Relaxed surfaces of V5Ga3O (P63/mcm)

Miller indices refer to the conventional cell with roughly a = 7.2 Å, c = 4.9 Å. A slab's termination, or an adsorbate's site, needn't be the most stable one. Unless it was free, the lattice is the bulk crystal's, which may come from another functional.

A (10-10) slab (12 Ga, 4 O and 20 V atoms), relaxed in r2SCAN with the first 14 atoms held:
36
Lattice="4.9817 0 0 0 7.3781 0 0 0 25.8684" pbc="T T F"
V 1.222 0.849 10.728
V 3.713 6.529 10.728
O 0.012 0 12.199
O 2.503 0 12.199
V 3.713 1.698 12.199
Ga 1.256 3.027 12.199
Ga 3.747 4.351 12.199
V 1.222 5.68 12.199
V 1.222 0.849 13.67
V 3.713 6.529 13.67
V 0.013 3.689 14.329
V 2.504 3.689 14.329
Ga 3.747 1.514 14.821
Ga 1.256 5.864 14.821
V 3.577 2.742 7.479
V 1.087 4.636 7.479
V 2.486 0.027 7.893
V 4.977 7.35 7.892
Ga 1.168 2.201 8.264
Ga 3.659 5.177 8.264
Ga 3.781 1.469 9.619
Ga 1.29 5.909 9.619
V 0.023 3.712 10.027
V 2.514 3.666 10.027
Ga 1.261 2.17 15.921
Ga 3.752 5.209 15.921
V 0.032 0 16.542
V 2.522 0 16.542
V 3.693 2.779 17.164
V 1.202 4.598 17.163
V 1.187 2.15 18.43
O 2.463 3.67 18.434
O 4.953 3.709 18.434
V 3.677 5.23 18.431
Ga 3.761 0.554 18.806
Ga 1.27 6.826 18.807

A (10-10) slab (12 Ga, 4 O and 20 V atoms), relaxed in RPBE with the first 14 atoms held:
36
Lattice="4.9911 0 0 0 7.4079 0 0 0 25.9035" pbc="T T F"
V 1.248 0.859 10.721
V 3.743 6.549 10.721
O 0 0 12.208
O 2.496 0 12.208
V 3.743 1.717 12.208
Ga 1.248 3.018 12.208
Ga 3.743 4.39 12.208
V 1.248 5.69 12.208
V 1.248 0.859 13.695
V 3.743 6.549 13.695
V 0 3.704 14.347
V 2.496 3.704 14.347
Ga 3.743 1.509 14.822
Ga 1.248 5.899 14.822
Ga 1.248 2.142 7.388
Ga 3.743 5.266 7.388
V 3.743 2.796 7.663
V 1.248 4.612 7.663
V 0 0 8.123
V 2.496 0 8.123
Ga 3.743 1.478 9.738
Ga 1.248 5.93 9.738
V 0 3.704 9.859
V 2.496 3.704 9.859
Ga 1.248 2.193 15.955
Ga 3.743 5.215 15.955
V 0 0 16.597
V 2.496 0 16.597
V 3.743 2.788 17.235
V 1.248 4.62 17.235
V 1.248 2.17 18.41
V 3.743 5.238 18.41
O 0 3.704 18.54
O 2.496 3.704 18.54
Ga 3.743 0.578 18.881
Ga 1.248 6.83 18.881

A (10-10) slab with N added as an adsorbate (12 Ga, 1 N, 4 O and 20 V atoms), relaxed in RPBE with the first 26 atoms held:
37
Lattice="4.9911 0 0 0 7.4079 0 0 0 25.9035" pbc="T T F"
Ga 3.743 0.578 5.772
Ga 1.248 6.83 5.772
O 0 3.704 6.113
O 2.496 3.704 6.113
V 1.248 2.17 6.244
V 3.743 5.238 6.244
V 3.743 2.788 7.418
V 1.248 4.62 7.418
V 0 0 8.056
V 2.496 0 8.056
Ga 1.248 2.193 8.698
Ga 3.743 5.215 8.698
Ga 3.743 1.509 9.832
Ga 1.248 5.899 9.832
V 0 3.704 10.307
V 2.496 3.704 10.307
V 1.248 0.859 10.958
V 3.743 6.549 10.958
O 0 0 12.445
O 2.496 0 12.445
V 3.743 1.717 12.445
Ga 1.248 3.018 12.445
Ga 3.743 4.39 12.445
V 1.248 5.69 12.445
V 1.248 0.859 13.933
V 3.743 6.549 13.933
V 2.52 3.64 14.67
V 4.967 3.64 14.67
Ga 3.743 1.39 15.04
Ga 1.248 5.911 14.983
Ga 3.743 5.289 16.301
Ga 1.248 2.26 16.599
V 0.068 7.388 16.834
V 2.427 7.388 16.834
V 3.743 2.931 16.989
V 1.248 4.838 17.254
N 1.248 6.501 18.036

A (10-10) slab with N added as an adsorbate (12 Ga, 1 N, 4 O and 20 V atoms), relaxed in RPBE with the first 26 atoms held:
37
Lattice="4.9911 0 0 0 7.4079 0 0 0 25.9035" pbc="T T F"
Ga 3.743 0.578 5.772
Ga 1.248 6.83 5.772
O 0 3.704 6.113
O 2.496 3.704 6.113
V 1.248 2.17 6.244
V 3.743 5.238 6.244
V 3.743 2.788 7.418
V 1.248 4.62 7.418
V 0 0 8.056
V 2.496 0 8.056
Ga 1.248 2.193 8.698
Ga 3.743 5.215 8.698
Ga 3.743 1.509 9.832
Ga 1.248 5.899 9.832
V 0 3.704 10.307
V 2.496 3.704 10.307
V 1.248 0.859 10.958
V 3.743 6.549 10.958
O 0 0 12.445
O 2.496 0 12.445
V 3.743 1.717 12.445
Ga 1.248 3.018 12.445
Ga 3.743 4.39 12.445
V 1.248 5.69 12.445
V 1.248 0.859 13.933
V 3.743 6.549 13.933
V 0.038 3.622 14.732
V 2.509 3.71 14.724
Ga 1.228 5.909 14.949
Ga 3.695 1.5 14.968
Ga 3.868 5.343 16.413
V 0.214 0.247 16.504
V 2.488 0.027 16.594
V 4.127 2.889 17.13
V 1.38 4.686 17.166
Ga 1.678 2.119 17.7
N 0.41 3.582 18.232

A (10-10) slab (12 Ga, 4 O and 20 V atoms), relaxed in RPBE with the first 26 atoms held:
36
Lattice="4.9911 0 0 0 7.4079 0 0 0 25.9035" pbc="T T F"
Ga 3.743 0.578 5.772
Ga 1.248 6.83 5.772
O 0 3.704 6.113
O 2.496 3.704 6.113
V 1.248 2.17 6.244
V 3.743 5.238 6.244
V 3.743 2.788 7.418
V 1.248 4.62 7.418
V 0 0 8.056
V 2.496 0 8.056
Ga 1.248 2.193 8.698
Ga 3.743 5.215 8.698
Ga 3.743 1.509 9.832
Ga 1.248 5.899 9.832
V 0 3.704 10.307
V 2.496 3.704 10.307
V 1.248 0.859 10.958
V 3.743 6.549 10.958
O 0 0 12.445
O 2.496 0 12.445
V 3.743 1.717 12.445
Ga 1.248 3.018 12.445
Ga 3.743 4.39 12.445
V 1.248 5.69 12.445
V 1.248 0.859 13.933
V 3.743 6.549 13.933
V 0.001 3.682 14.774
V 2.495 3.682 14.774
Ga 3.743 1.479 14.935
Ga 1.248 5.942 14.946
Ga 3.743 5.377 16.523
V 0.122 0.184 16.587
V 2.373 0.184 16.587
V 3.743 2.892 17.007
V 1.248 4.703 17.08
Ga 1.248 2.262 17.623
